Relaxed point defects in Ca8Ta16O31 (Pm)

Each is one defect in a periodic cell, named by the atoms that it adds and removes. Nearby atoms may have rearranged, and its site needn't be the most stable one. Unless it was free, the lattice is the bulk crystal's, which may come from another functional.

Ca in place of one O atom (Ca17O61Ta32, charge +2), loosely relaxed in r2SCAN:
110
Lattice="10.0639 -5.8118 0.003 10.0639 5.8118 0.003 0.0038 0 11.945" pbc="T T T"
Ca 1.016 0.004 0.028
Ca 5.985 0 0.038
Ca 11.054 -0.003 0.016
Ca 16.086 0.009 0.012
O 10.13 -4.339 1.639
O 10.118 -1.478 1.61
O 15.149 -1.461 1.608
O 12.635 0.015 1.637
O 5.068 1.48 1.621
O 10.122 1.488 1.605
O 15.155 1.487 1.634
O 10.129 4.353 1.631
O 7.619 -2.91 1.695
O 12.66 -2.911 1.705
O 5.074 -1.473 1.654
O 2.58 0.015 1.689
O 7.573 0.006 1.651
O 17.674 0.016 1.656
O 7.617 2.903 1.666
O 12.656 2.927 1.714
Ta 16.835 -1.453 2.933
Ta 9.262 0.008 2.896
Ta 14.307 0.012 2.919
Ta 19.339 0.003 2.94
Ta 11.817 -4.344 2.996
Ta 9.276 -2.898 2.993
Ta 14.327 -2.897 3.003
Ta 6.77 -1.448 2.975
Ta 11.805 -1.435 2.959
Ta 4.258 0.021 2.974
Ta 6.762 1.466 2.974
Ta 11.801 1.459 2.963
Ta 16.845 1.451 2.98
Ta 9.272 2.911 2.982
Ta 14.312 2.904 3.02
Ta 11.805 4.37 2.993
O 7.615 0.014 4.222
O 12.639 0.012 4.231
O 10.118 -4.358 4.322
O 7.633 -2.902 4.281
O 12.629 -2.867 4.348
O 5.097 -1.459 4.342
O 10.087 -1.39 4.285
O 15.153 -1.402 4.292
O 17.686 -0.047 4.301
O 10.081 1.406 4.282
O 15.153 1.429 4.324
O 7.602 2.913 4.253
O 10.104 4.386 4.327
O 2.611 0.032 4.353
O 12.604 2.905 4.364
Ca 6.155 -2.948 5.922
Ca 10.862 -2.763 5.907
Ca 3.399 -1.446 5.926
Ca 3.676 1.659 5.904
Ca 10.804 2.78 5.909
Ca 16.734 -1.799 5.99
Ca 8.998 0.016 6.002
Ca 14.045 0.06 5.99
Ca 19.349 0.087 6.007
O 17.595 -0.05 7.546
O 10.067 -4.308 7.594
O 12.535 -2.952 7.604
O 4.992 -1.519 7.622
O 10.02 -1.477 7.61
O 15.046 -1.469 7.556
O 2.561 0.009 7.559
O 12.526 -0.004 7.6
O 10.02 1.462 7.612
O 15.067 1.475 7.581
O 12.524 2.936 7.606
O 10.058 4.315 7.578
O 7.523 -2.916 7.678
O 7.516 -0.026 7.665
O 4.994 1.45 7.669
O 7.536 2.867 7.67
Ta 8.358 -4.377 8.93
Ta 13.373 -1.451 8.928
Ta 0.837 -0.006 8.879
Ta 5.84 -0.018 8.912
Ta 10.883 -0.009 8.898
Ta 15.902 -0.011 8.884
Ta 13.371 1.436 8.934
Ta 8.363 4.343 8.94
Ta 5.85 -2.926 8.989
Ta 10.893 -2.914 8.991
Ta 8.345 -1.466 8.97
Ta 3.32 -1.448 8.98
Ta 3.322 1.427 8.983
Ta 8.342 1.431 8.968
Ta 5.849 2.889 8.96
Ta 10.892 2.9 8.989
O 7.486 -0.018 10.239
O 17.561 -0.015 10.193
O 10.054 -4.412 10.276
O 7.527 -2.946 10.262
O 12.566 -2.902 10.257
O 5.01 -1.446 10.3
O 10.055 -1.432 10.292
O 15.068 -1.433 10.257
O 5.013 1.424 10.293
O 10.051 1.414 10.289
O 15.058 1.407 10.274
O 7.516 2.909 10.254
O 12.562 2.888 10.261
O 10.061 4.397 10.278
Ca 9.113 -2.923 11.875
Ca 14.161 -2.896 11.888
Ca 9.115 2.912 11.865
Ca 14.153 2.893 11.9

Ca in place of one O atom (Ca17O61Ta32, charge -2, atomic moments summing to 1.1 μB), loosely relaxed in r2SCAN:
110
Lattice="10.0639 -5.8118 0.003 10.0639 5.8118 0.003 0.0038 0 11.945" pbc="T T T"
Ca 5.959 -0.043 0.021
Ca 16.037 0.04 0.026
O 10.161 -4.338 1.582
O 10.157 -1.5 1.579
O 10.131 1.479 1.637
O 10.129 4.31 1.639
O 7.584 -2.92 1.721
O 12.724 -2.917 1.685
O 5.083 -1.494 1.663
O 15.182 -1.469 1.681
O 2.592 -0.031 1.689
O 7.591 -0.019 1.658
O 12.657 0.01 1.692
O 17.656 -0.004 1.67
O 5.115 1.454 1.676
O 15.148 1.474 1.669
O 7.62 2.896 1.709
O 12.663 2.896 1.715
Ta 9.294 -0.02 2.912
Ta 19.358 -0.002 2.92
Ta 11.826 -4.375 2.977
Ta 9.293 -2.918 2.991
Ta 14.331 -2.915 3.044
Ta 6.779 -1.462 3.001
Ta 11.825 -1.457 2.974
Ta 16.856 -1.458 3.005
Ta 4.253 -0.013 2.973
Ta 14.317 -0.006 2.977
Ta 6.792 1.438 2.999
Ta 11.814 1.444 2.999
Ta 16.843 1.441 3.007
Ta 9.285 2.895 3.023
Ta 14.308 2.896 3.048
Ta 11.814 4.347 3.001
O 10.13 -4.387 4.293
O 7.618 -2.915 4.302
O 12.638 -2.915 4.296
O 5.083 -1.431 4.347
O 10.128 -1.444 4.289
O 2.591 -0.004 4.277
O 7.653 -0.018 4.253
O 12.653 -0.016 4.279
O 17.717 -0.003 4.262
O 5.093 1.418 4.348
O 10.117 1.408 4.319
O 7.613 2.894 4.316
O 12.626 2.895 4.325
O 10.117 4.382 4.321
O 15.156 -1.436 4.352
O 15.146 1.414 4.352
Ca 5.968 -2.91 5.927
Ca 11.038 -2.909 5.944
Ca 9.104 0.019 6.03
Ca 19.173 -0.022 6.041
Ca 5.993 2.9 5.967
Ca 11.013 2.901 5.965
Ca 14.077 -0.054 6.102
Ca 4.01 0.049 6.101
O 9.97 -4.342 7.531
O 9.967 -1.469 7.521
O 7.429 -2.907 7.632
O 4.943 -1.465 7.59
O 15.044 -1.49 7.633
O 7.471 0.022 7.606
O 17.542 -0.017 7.615
O 4.978 1.49 7.63
O 10.005 1.502 7.602
O 15.009 1.464 7.593
O 10.009 4.318 7.612
O 12.507 -2.904 7.722
O 2.417 0.028 7.668
O 12.484 -0.024 7.664
O 7.479 2.909 7.674
O 12.466 2.909 7.697
Ta 8.28 -4.354 8.927
Ta 10.785 -2.898 8.909
Ta 8.276 -1.452 8.918
Ta 10.828 -0.058 8.909
Ta 5.799 0.001 8.909
Ta 15.866 0 8.913
Ta 0.769 0.067 8.923
Ta 5.772 -2.905 8.954
Ta 3.247 -1.432 8.985
Ta 8.311 1.449 8.953
Ta 13.313 1.431 8.986
Ta 5.822 2.908 9.001
Ta 10.852 2.906 9.02
Ta 8.314 4.366 8.958
Ta 13.312 -1.483 9.127
Ta 3.248 1.489 9.126
O 7.398 -2.901 10.225
O 7.455 -0.018 10.231
O 17.521 0.02 10.236
O 9.934 -1.471 10.337
O 4.983 -1.446 10.298
O 15.162 -1.394 10.326
O 5.098 1.397 10.322
O 9.977 1.407 10.314
O 15.049 1.446 10.3
O 7.491 2.906 10.289
O 12.503 2.899 10.332
O 9.975 4.401 10.322
O 9.932 -4.314 10.351
Ca 11.599 -2.941 11.66
Ca 8.795 -2.854 11.84
Ca 14.542 -2.904 11.882
Ca 1.151 -0.223 11.883
Ca 11.248 0.202 11.862
Ca 9.076 2.89 11.876
Ca 14.145 2.903 11.879

Ca in place of one O atom (Ca17O61Ta32, charge -1, atomic moments summing to 0.5 μB), loosely relaxed in r2SCAN:
110
Lattice="10.0639 -5.8118 0.003 10.0639 5.8118 0.003 0.0038 0 11.945" pbc="T T T"
Ca 5.964 -0.042 0.028
Ca 16.043 0.039 0.034
O 10.16 -4.337 1.574
O 10.158 -1.5 1.572
O 10.127 1.479 1.635
O 10.123 4.307 1.638
O 7.583 -2.921 1.723
O 12.725 -2.918 1.678
O 5.084 -1.495 1.661
O 15.181 -1.471 1.677
O 2.585 -0.03 1.677
O 7.593 -0.021 1.659
O 12.652 0.009 1.684
O 17.657 -0.004 1.671
O 5.114 1.455 1.671
O 15.148 1.475 1.668
O 7.618 2.895 1.71
O 12.661 2.895 1.715
Ta 9.292 -0.02 2.914
Ta 19.355 -0.002 2.922
Ta 11.826 -4.376 2.974
Ta 9.292 -2.918 2.992
Ta 14.33 -2.915 3.041
Ta 6.778 -1.462 3.001
Ta 11.825 -1.457 2.972
Ta 16.854 -1.458 3.005
Ta 4.251 -0.013 2.966
Ta 14.315 -0.007 2.972
Ta 6.79 1.437 2.998
Ta 11.813 1.444 2.998
Ta 16.842 1.441 3.008
Ta 9.282 2.895 3.024
Ta 14.308 2.896 3.048
Ta 11.814 4.347 2.998
O 10.131 -4.385 4.295
O 7.62 -2.916 4.302
O 12.637 -2.916 4.294
O 5.082 -1.43 4.346
O 10.129 -1.446 4.291
O 15.154 -1.436 4.349
O 2.59 -0.004 4.271
O 7.651 -0.019 4.253
O 12.653 -0.017 4.274
O 17.715 -0.004 4.262
O 5.09 1.416 4.344
O 10.117 1.408 4.319
O 7.611 2.893 4.315
O 12.625 2.896 4.322
O 10.117 4.383 4.321
O 15.145 1.413 4.352
Ca 5.975 -2.911 5.924
Ca 11.043 -2.909 5.934
Ca 9.103 0.015 6.024
Ca 19.17 -0.019 6.034
Ca 5.995 2.9 5.958
Ca 11.017 2.902 5.956
Ca 4.017 0.037 6.083
Ca 14.083 -0.045 6.087
O 9.984 -4.347 7.55
O 9.981 -1.465 7.54
O 7.435 -2.907 7.639
O 4.935 -1.468 7.601
O 15.039 -1.49 7.64
O 7.475 0.017 7.611
O 17.545 -0.012 7.621
O 4.972 1.492 7.636
O 10.002 1.503 7.606
O 15.001 1.468 7.605
O 10.005 4.317 7.615
O 12.508 -2.902 7.735
O 2.419 0.01 7.657
O 12.486 -0.007 7.658
O 7.476 2.909 7.676
O 12.465 2.91 7.706
Ta 8.288 -4.354 8.931
Ta 10.801 -2.899 8.917
Ta 8.285 -1.452 8.922
Ta 0.768 0.043 8.911
Ta 5.807 0.001 8.911
Ta 10.828 -0.036 8.901
Ta 15.872 0.002 8.916
Ta 5.777 -2.905 8.961
Ta 3.252 -1.432 8.988
Ta 8.31 1.45 8.953
Ta 13.317 1.434 8.99
Ta 5.822 2.908 9.002
Ta 10.843 2.907 9.021
Ta 8.311 4.365 8.958
Ta 13.326 -1.45 9.103
Ta 3.265 1.458 9.095
O 7.407 -2.901 10.226
O 7.46 -0.019 10.231
O 17.525 0.021 10.236
O 9.961 -1.466 10.337
O 4.98 -1.443 10.3
O 15.16 -1.391 10.319
O 5.096 1.394 10.313
O 9.979 1.411 10.31
O 15.046 1.446 10.303
O 7.488 2.906 10.287
O 12.505 2.907 10.333
O 9.977 4.398 10.317
O 9.96 -4.322 10.351
Ca 11.591 -2.941 11.67
Ca 8.79 -2.85 11.849
Ca 14.542 -2.903 11.88
Ca 1.087 -0.207 11.913
Ca 11.201 0.19 11.889
Ca 9.065 2.887 11.883
Ca 14.149 2.902 11.896

Ta in place of one Ca atom (Ca15O62Ta33, charge +1), loosely relaxed in r2SCAN:
110
Lattice="10.0639 -5.8118 0.003 10.0639 5.8118 0.003 0.0038 0 11.945" pbc="T T T"
Ca 5.998 -0.001 0.042
Ca 11.059 0 0.042
Ca 16.039 -0.001 0.047
O 10.156 -4.406 1.503
O 2.456 -0.001 1.523
O 10.154 4.402 1.507
O 5.078 -1.482 1.636
O 10.106 -1.476 1.632
O 5.078 1.48 1.636
O 10.106 1.474 1.632
O 7.613 -2.902 1.703
O 12.655 -2.886 1.695
O 15.14 -1.482 1.652
O 7.589 -0.001 1.668
O 12.631 -0.002 1.666
O 17.64 -0.002 1.658
O 15.141 1.479 1.652
O 7.613 2.901 1.703
O 12.655 2.883 1.695
Ta 11.795 -4.362 2.93
Ta 4.225 -0.001 2.905
Ta 9.266 0 2.941
Ta 19.337 0.001 2.897
Ta 11.795 4.359 2.93
Ta 9.269 -2.91 3.001
Ta 14.294 -2.907 3.025
Ta 6.766 -1.452 2.984
Ta 11.802 -1.455 2.98
Ta 16.834 -1.451 2.984
Ta 14.302 -0.001 2.951
Ta 6.766 1.451 2.984
Ta 11.802 1.452 2.98
Ta 16.837 1.45 2.984
Ta 9.269 2.905 3
Ta 14.296 2.905 3.024
O 2.567 -0.001 4.208
O 10.117 -4.395 4.29
O 7.603 -2.909 4.293
O 12.607 -2.926 4.284
O 5.055 -1.417 4.312
O 10.105 -1.441 4.319
O 15.14 -1.433 4.331
O 7.618 -0.001 4.266
O 12.645 -0.002 4.261
O 17.707 -0.001 4.251
O 5.055 1.416 4.313
O 10.106 1.439 4.319
O 15.141 1.432 4.331
O 7.602 2.908 4.293
O 12.608 2.923 4.284
O 10.116 4.393 4.288
Ca 6.006 -2.889 5.926
Ca 11.029 -2.923 5.941
Ca 6.005 2.888 5.926
Ca 11.029 2.922 5.941
Ca 4.005 0 6.027
Ca 9.112 0.001 6.025
Ca 14.13 0 6.019
Ca 19.19 -0.001 6.032
O 4.976 -1.468 7.63
O 10.034 -1.499 7.636
O 15.055 -1.482 7.615
O 12.53 0.001 7.62
O 4.976 1.468 7.63
O 10.035 1.5 7.636
O 15.055 1.481 7.616
O 10.039 -4.326 7.675
O 7.493 -2.911 7.696
O 12.499 -2.927 7.715
O 2.453 0.001 7.706
O 7.517 0.001 7.651
O 17.593 0 7.659
O 7.492 2.911 7.696
O 12.499 2.928 7.714
O 10.038 4.325 7.672
Ta 5.831 0 8.927
Ta 10.875 0 8.915
Ta 15.889 0 8.917
Ta 8.32 -4.36 8.99
Ta 5.833 -2.902 9
Ta 8.336 -1.452 8.972
Ta 3.3 -1.447 9.024
Ta 13.355 -1.44 8.963
Ta 0.791 -0.002 9.017
Ta 3.299 1.449 9.025
Ta 13.354 1.441 8.964
Ta 8.337 1.452 8.972
Ta 5.832 2.903 9
Ta 8.321 4.359 8.989
Ta 10.884 -2.904 9.053
Ta 10.884 2.906 9.053
O 7.484 0 10.241
O 17.525 0 10.249
O 7.495 -2.907 10.284
O 12.562 -2.868 10.306
O 5.01 -1.434 10.315
O 10.033 -1.406 10.322
O 15.047 -1.422 10.294
O 5.01 1.435 10.314
O 10.033 1.408 10.322
O 15.047 1.423 10.294
O 7.495 2.907 10.284
O 12.563 2.87 10.306
O 10.044 -4.43 10.457
O 10.043 4.43 10.456
Ta 0.958 0.002 11.845
Ca 9.086 -2.876 11.897
Ca 14.149 -2.916 11.913
Ca 9.085 2.878 11.899
Ca 14.15 2.915 11.913

Ta in place of one Ca atom (Ca15O62Ta33, charge +3), loosely relaxed in r2SCAN:
110
Lattice="10.0639 -5.8118 0.003 10.0639 5.8118 0.003 0.0038 0 11.945" pbc="T T T"
Ca 6.005 0 0.035
Ca 11.079 -0.001 0.044
Ta 0.776 -0.002 0.062
Ca 16.044 -0.001 0.054
O 2.379 -0.001 1.367
O 10.095 -4.402 1.479
O 10.093 4.397 1.478
O 5.067 -1.48 1.624
O 10.097 -1.473 1.638
O 5.067 1.48 1.623
O 10.097 1.472 1.638
O 7.601 -2.902 1.713
O 12.638 -2.885 1.677
O 15.134 -1.479 1.657
O 7.583 0 1.669
O 12.624 0 1.673
O 17.632 0 1.673
O 15.134 1.479 1.656
O 7.6 2.902 1.712
O 12.639 2.886 1.678
Ta 11.776 -4.354 2.902
Ta 4.215 0 2.876
Ta 9.257 -0.001 2.943
Ta 19.303 0.002 2.925
Ta 11.775 4.356 2.902
Ta 9.249 -2.9 3.007
Ta 14.28 -2.906 3.013
Ta 6.75 -1.452 2.981
Ta 11.794 -1.453 2.976
Ta 16.819 -1.452 2.993
Ta 14.291 0.001 2.951
Ta 6.749 1.452 2.981
Ta 11.794 1.453 2.975
Ta 16.819 1.452 2.992
Ta 9.249 2.902 3.006
Ta 14.282 2.906 3.014
O 2.55 0 4.165
O 10.11 -4.392 4.285
O 7.592 -2.903 4.29
O 12.592 -2.937 4.263
O 5.033 -1.411 4.291
O 10.101 -1.444 4.313
O 15.125 -1.439 4.324
O 7.604 0.001 4.259
O 12.636 0 4.253
O 17.685 0 4.272
O 5.033 1.413 4.291
O 10.1 1.446 4.312
O 15.125 1.439 4.325
O 7.591 2.904 4.29
O 12.592 2.939 4.262
O 10.109 4.394 4.285
Ca 6.011 -2.888 5.924
Ca 11.035 -2.927 5.94
Ca 6.011 2.887 5.924
Ca 11.035 2.926 5.938
Ca 4.005 0 5.995
Ca 9.114 -0.001 6.02
Ca 14.133 -0.001 6.013
Ca 19.2 0 6.044
O 4.997 -1.471 7.617
O 10.046 -1.509 7.648
O 15.08 -1.478 7.618
O 12.54 0 7.625
O 4.997 1.469 7.619
O 10.045 1.506 7.648
O 15.08 1.476 7.619
O 10.064 -4.351 7.727
O 7.518 -2.927 7.715
O 12.507 -2.925 7.711
O 2.47 -0.001 7.685
O 7.533 -0.001 7.653
O 17.643 -0.001 7.696
O 7.519 2.924 7.714
O 12.506 2.924 7.71
O 10.062 4.348 7.728
Ta 5.847 -0.002 8.915
Ta 10.884 0 8.909
Ta 15.918 -0.001 8.919
Ta 8.348 -4.356 9.022
Ta 5.849 -2.905 8.995
Ta 3.329 -1.466 8.988
Ta 8.352 -1.45 8.973
Ta 13.377 -1.44 8.955
Ta 8.351 1.448 8.973
Ta 13.375 1.44 8.956
Ta 3.328 1.463 8.988
Ta 5.851 2.905 8.995
Ta 8.347 4.354 9.023
Ta 10.898 -2.902 9.073
Ta 0.873 -0.002 9.053
Ta 10.899 2.9 9.072
O 7.493 -0.001 10.238
O 7.498 -2.902 10.282
O 12.593 -2.874 10.291
O 4.997 -1.427 10.294
O 10.055 -1.397 10.318
O 15.062 -1.421 10.281
O 17.545 0 10.267
O 4.997 1.427 10.293
O 10.054 1.397 10.318
O 15.061 1.419 10.281
O 7.498 2.9 10.283
O 12.592 2.873 10.292
O 10.085 -4.471 10.559
O 10.082 4.47 10.554
Ca 14.173 -2.889 11.909
Ca 9.051 -2.797 11.903
Ca 9.05 2.795 11.904
Ca 14.172 2.888 11.909

Ta in place of one Ca atom (Ca15O62Ta33, charge -1), loosely relaxed in r2SCAN:
110
Lattice="10.0639 -5.8118 0.003 10.0639 5.8118 0.003 0.0038 0 11.945" pbc="T T T"
Ca 6.012 -0.012 0.045
Ca 11.002 0.008 0.056
Ca 16.055 0.044 0.052
O 2.529 0.033 1.507
O 5.073 -1.475 1.637
O 10.087 -1.465 1.65
O 5.079 1.498 1.627
O 10.09 1.486 1.649
O 10.066 -4.288 1.674
O 7.597 -2.888 1.727
O 12.649 -2.868 1.681
O 15.136 -1.455 1.653
O 7.579 0.008 1.684
O 12.609 0.013 1.666
O 17.628 0.017 1.679
O 15.124 1.493 1.656
O 7.604 2.916 1.716
O 12.63 2.892 1.699
O 10.062 4.319 1.684
Ta 11.774 -4.347 2.922
Ta 4.212 0.013 2.902
Ta 19.325 0.013 2.926
Ta 11.77 4.376 2.918
Ta 9.25 -2.892 3.047
Ta 14.283 -2.894 3.025
Ta 6.748 -1.439 3.001
Ta 11.788 -1.442 2.987
Ta 16.822 -1.439 3.002
Ta 9.252 0.012 2.959
Ta 14.283 0.015 2.957
Ta 6.753 1.464 2.991
Ta 11.784 1.465 2.99
Ta 16.817 1.467 3.007
Ta 9.25 2.92 3.039
Ta 14.28 2.921 3.026
O 2.561 0.014 4.2
O 10.106 -4.383 4.32
O 7.569 -2.889 4.327
O 12.606 -2.914 4.289
O 5.039 -1.409 4.328
O 10.103 -1.418 4.348
O 15.119 -1.419 4.346
O 7.598 0.015 4.284
O 12.635 0.011 4.277
O 17.681 0.013 4.278
O 5.038 1.428 4.321
O 10.095 1.435 4.343
O 15.113 1.441 4.349
O 7.571 2.915 4.317
O 12.603 2.943 4.287
O 10.108 4.405 4.317
Ca 5.974 -2.898 5.945
Ca 11.033 -2.921 5.942
Ca 5.975 2.88 5.927
Ca 11.038 2.9 5.936
Ca 4.017 -0.025 6.029
Ca 9.103 -0.015 6.034
Ca 14.116 -0.013 6.035
Ca 19.178 -0.011 6.026
O 10.036 -4.324 7.634
O 4.981 -1.488 7.65
O 10.029 -1.516 7.634
O 15.03 -1.502 7.626
O 12.533 -0.047 7.646
O 17.558 -0.013 7.63
O 5.054 1.427 7.601
O 10.038 1.439 7.615
O 15.043 1.459 7.622
O 10.012 4.24 7.591
O 7.48 -2.936 7.69
O 12.476 -2.918 7.728
O 2.466 -0.007 7.709
O 7.52 -0.045 7.651
O 7.476 2.863 7.661
O 12.505 2.889 7.72
Ta 5.842 -0.034 8.931
Ta 10.868 -0.033 8.933
Ta 15.881 -0.022 8.922
Ta 8.31 4.318 8.93
Ta 8.32 -4.392 8.966
Ta 5.827 -2.927 9.013
Ta 10.856 -2.923 9.037
Ta 8.332 -1.485 8.979
Ta 13.348 -1.473 9.008
Ta 0.756 -0.063 8.954
Ta 3.342 1.432 9
Ta 8.334 1.42 8.964
Ta 13.348 1.423 8.977
Ta 5.846 2.885 8.994
Ta 10.861 2.859 9.013
Ta 3.271 -1.442 9.085
O 7.491 -0.03 10.248
O 17.531 -0.032 10.232
O 9.949 4.321 10.229
O 7.512 -2.953 10.293
O 5.058 -1.464 10.334
O 10.014 -1.448 10.333
O 15.064 -1.433 10.313
O 5.068 1.433 10.314
O 10.014 1.394 10.32
O 15.044 1.405 10.315
O 12.518 2.804 10.302
O 7.515 2.885 10.272
O 10.064 -4.396 10.378
O 12.481 -2.995 10.428
Ta 1.931 0.671 11.174
Ca 9.108 -2.978 11.94
Ca 14.24 -2.861 11.929
Ca 9.156 3.032 11.91
Ca 14.087 2.965 11.903

Ta in place of one Ca atom (Ca15O62Ta33, charge -3, atomic moments summing to 1.2 μB), loosely relaxed in r2SCAN:
110
Lattice="10.0639 -5.8118 0.003 10.0639 5.8118 0.003 0.0038 0 11.945" pbc="T T T"
Ca 5.97 -0.001 0.033
Ca 10.997 0 0.029
Ca 16.027 0.001 0.029
O 10.084 -1.479 1.649
O 10.085 1.477 1.649
O 10.066 -4.314 1.714
O 7.599 -2.907 1.719
O 12.626 -2.895 1.716
O 5.063 -1.479 1.664
O 15.118 -1.48 1.65
O 2.51 0 1.656
O 7.561 -0.001 1.684
O 12.598 -0.001 1.661
O 17.622 -0.001 1.678
O 5.063 1.477 1.664
O 15.118 1.477 1.651
O 7.599 2.905 1.719
O 12.626 2.893 1.716
O 10.066 4.312 1.714
Ta 11.765 -4.364 2.977
Ta 9.242 -2.904 3.048
Ta 14.274 -2.908 3.034
Ta 6.743 -1.453 3.001
Ta 11.777 -1.453 2.992
Ta 16.81 -1.453 3.001
Ta 4.202 -0.001 2.951
Ta 9.243 -0.001 2.954
Ta 14.277 -0.001 2.951
Ta 19.314 -0.001 2.952
Ta 6.743 1.452 3.001
Ta 11.777 1.452 2.993
Ta 16.81 1.451 3.002
Ta 9.242 2.903 3.048
Ta 14.274 2.906 3.034
Ta 11.765 4.362 2.977
O 10.085 -4.385 4.346
O 7.562 -2.903 4.322
O 12.6 -2.909 4.308
O 5.041 -1.427 4.345
O 10.087 -1.419 4.344
O 15.111 -1.427 4.344
O 2.556 -0.001 4.269
O 7.595 -0.001 4.284
O 12.63 -0.001 4.274
O 17.666 -0.001 4.286
O 5.042 1.426 4.345
O 10.087 1.418 4.344
O 15.111 1.426 4.345
O 7.562 2.902 4.322
O 12.6 2.908 4.308
O 10.086 4.384 4.345
Ca 5.973 -2.894 5.947
Ca 5.973 2.893 5.947
Ca 11.02 -2.9 5.953
Ca 9.096 -0.001 6.039
Ca 14.119 0 6.035
Ca 11.02 2.899 5.953
Ca 4.03 -0.001 6.079
Ca 19.195 0 6.063
O 10.017 -4.275 7.598
O 5.033 -1.462 7.611
O 10.023 -1.477 7.596
O 15.054 -1.478 7.593
O 7.516 0 7.641
O 12.518 0 7.6
O 17.56 0.001 7.62
O 5.032 1.461 7.611
O 10.023 1.476 7.595
O 15.055 1.478 7.593
O 10.018 4.274 7.597
O 7.485 -2.895 7.66
O 12.491 -2.886 7.683
O 2.486 -0.001 7.719
O 7.485 2.895 7.659
O 12.492 2.886 7.683
Ta 8.331 -4.354 8.942
Ta 5.843 0 8.926
Ta 10.861 0 8.908
Ta 15.888 0 8.909
Ta 8.331 4.355 8.942
Ta 5.844 -2.91 8.992
Ta 10.862 -2.893 9.006
Ta 8.337 -1.453 8.965
Ta 13.352 -1.439 8.951
Ta 0.793 0 8.972
Ta 13.352 1.439 8.952
Ta 8.337 1.453 8.965
Ta 5.844 2.91 8.992
Ta 10.862 2.892 9.006
Ta 3.293 -1.451 9.056
Ta 3.293 1.451 9.054
O 7.49 0.001 10.248
O 17.529 0.001 10.233
O 9.971 -4.347 10.266
O 7.52 -2.916 10.282
O 12.522 -2.79 10.297
O 5.103 -1.468 10.313
O 10.017 -1.419 10.328
O 15.053 -1.417 10.299
O 10.017 1.42 10.329
O 15.054 1.418 10.3
O 5.102 1.468 10.312
O 12.522 2.789 10.297
O 7.52 2.917 10.281
O 9.971 4.347 10.266
Ta 2.28 0 11.254
Ca 9.16 -3.038 11.905
Ca 14.101 -2.973 11.883
Ca 9.159 3.039 11.904
Ca 14.099 2.975 11.883

Ta in place of one Ca atom (Ca15O62Ta33, charge +2, atomic moments summing to 0.8 μB), loosely relaxed in r2SCAN:
110
Lattice="10.0639 -5.8118 0.003 10.0639 5.8118 0.003 0.0038 0 11.945" pbc="T T T"
Ta 0.813 -0.014 0.005
Ca 6.001 -0.001 0.04
Ca 11.066 -0.002 0.047
Ca 16.047 0.001 0.054
O 10.142 -4.396 1.502
O 2.408 0.009 1.486
O 10.134 4.393 1.492
O 5.072 -1.48 1.627
O 10.101 -1.474 1.635
O 5.072 1.481 1.628
O 10.101 1.472 1.634
O 7.609 -2.902 1.706
O 12.647 -2.886 1.689
O 15.138 -1.478 1.654
O 7.587 0.001 1.665
O 12.629 0.001 1.666
O 17.638 0.001 1.668
O 15.138 1.48 1.653
O 7.607 2.902 1.706
O 12.647 2.888 1.686
Ta 11.788 -4.351 2.934
Ta 4.216 0.001 2.892
Ta 9.26 0 2.942
Ta 19.322 0.001 2.913
Ta 11.786 4.355 2.928
Ta 9.262 -2.902 3.006
Ta 14.29 -2.905 3.021
Ta 6.76 -1.451 2.981
Ta 11.799 -1.451 2.98
Ta 16.828 -1.45 2.989
Ta 14.296 0.001 2.951
Ta 6.759 1.452 2.982
Ta 11.799 1.453 2.978
Ta 16.829 1.452 2.989
Ta 9.261 2.903 3.004
Ta 14.289 2.908 3.019
O 2.56 -0.001 4.195
O 10.11 -4.391 4.294
O 7.598 -2.905 4.293
O 12.605 -2.923 4.281
O 5.047 -1.414 4.302
O 10.102 -1.438 4.319
O 15.135 -1.433 4.329
O 7.61 0.001 4.264
O 12.641 0.002 4.26
O 17.697 0 4.262
O 5.047 1.415 4.303
O 10.102 1.441 4.317
O 15.133 1.436 4.329
O 7.598 2.906 4.293
O 12.602 2.927 4.278
O 10.11 4.392 4.291
Ca 6.011 -2.89 5.922
Ca 11.03 -2.921 5.937
Ca 6.01 2.89 5.922
Ca 11.03 2.922 5.936
Ca 4.016 -0.001 6.003
Ca 9.111 0 6.02
Ca 14.13 0 6.015
Ca 19.194 -0.001 6.035
O 4.989 -1.472 7.62
O 10.037 -1.504 7.644
O 15.069 -1.479 7.618
O 12.535 -0.001 7.628
O 4.99 1.47 7.619
O 10.038 1.5 7.643
O 15.069 1.476 7.619
O 10.05 -4.34 7.697
O 7.506 -2.921 7.708
O 12.504 -2.923 7.707
O 2.461 -0.001 7.671
O 7.524 -0.002 7.653
O 17.622 -0.001 7.681
O 7.506 2.918 7.706
O 12.503 2.921 7.706
O 10.049 4.337 7.696
Ta 5.837 -0.001 8.918
Ta 10.877 -0.002 8.914
Ta 15.908 -0.001 8.92
Ta 8.337 -4.357 9.008
Ta 5.842 -2.905 8.997
Ta 3.31 -1.458 8.987
Ta 8.342 -1.452 8.974
Ta 13.367 -1.444 8.959
Ta 0.841 -0.002 9.017
Ta 8.341 1.449 8.972
Ta 13.366 1.442 8.96
Ta 3.312 1.457 8.986
Ta 5.841 2.904 8.996
Ta 8.336 4.354 9.007
Ta 10.892 -2.904 9.061
Ta 10.892 2.9 9.06
O 7.484 -0.001 10.24
O 7.495 -2.905 10.284
O 12.578 -2.884 10.295
O 4.989 -1.427 10.297
O 10.043 -1.404 10.319
O 15.056 -1.423 10.287
O 17.54 -0.002 10.259
O 4.989 1.427 10.297
O 10.042 1.402 10.318
O 15.055 1.421 10.286
O 7.494 2.902 10.283
O 12.577 2.88 10.295
O 10.073 -4.449 10.496
O 10.065 4.446 10.498
Ca 14.163 -2.896 11.914
Ca 9.068 -2.842 11.904
Ca 9.061 2.83 11.902
Ca 14.161 2.898 11.913
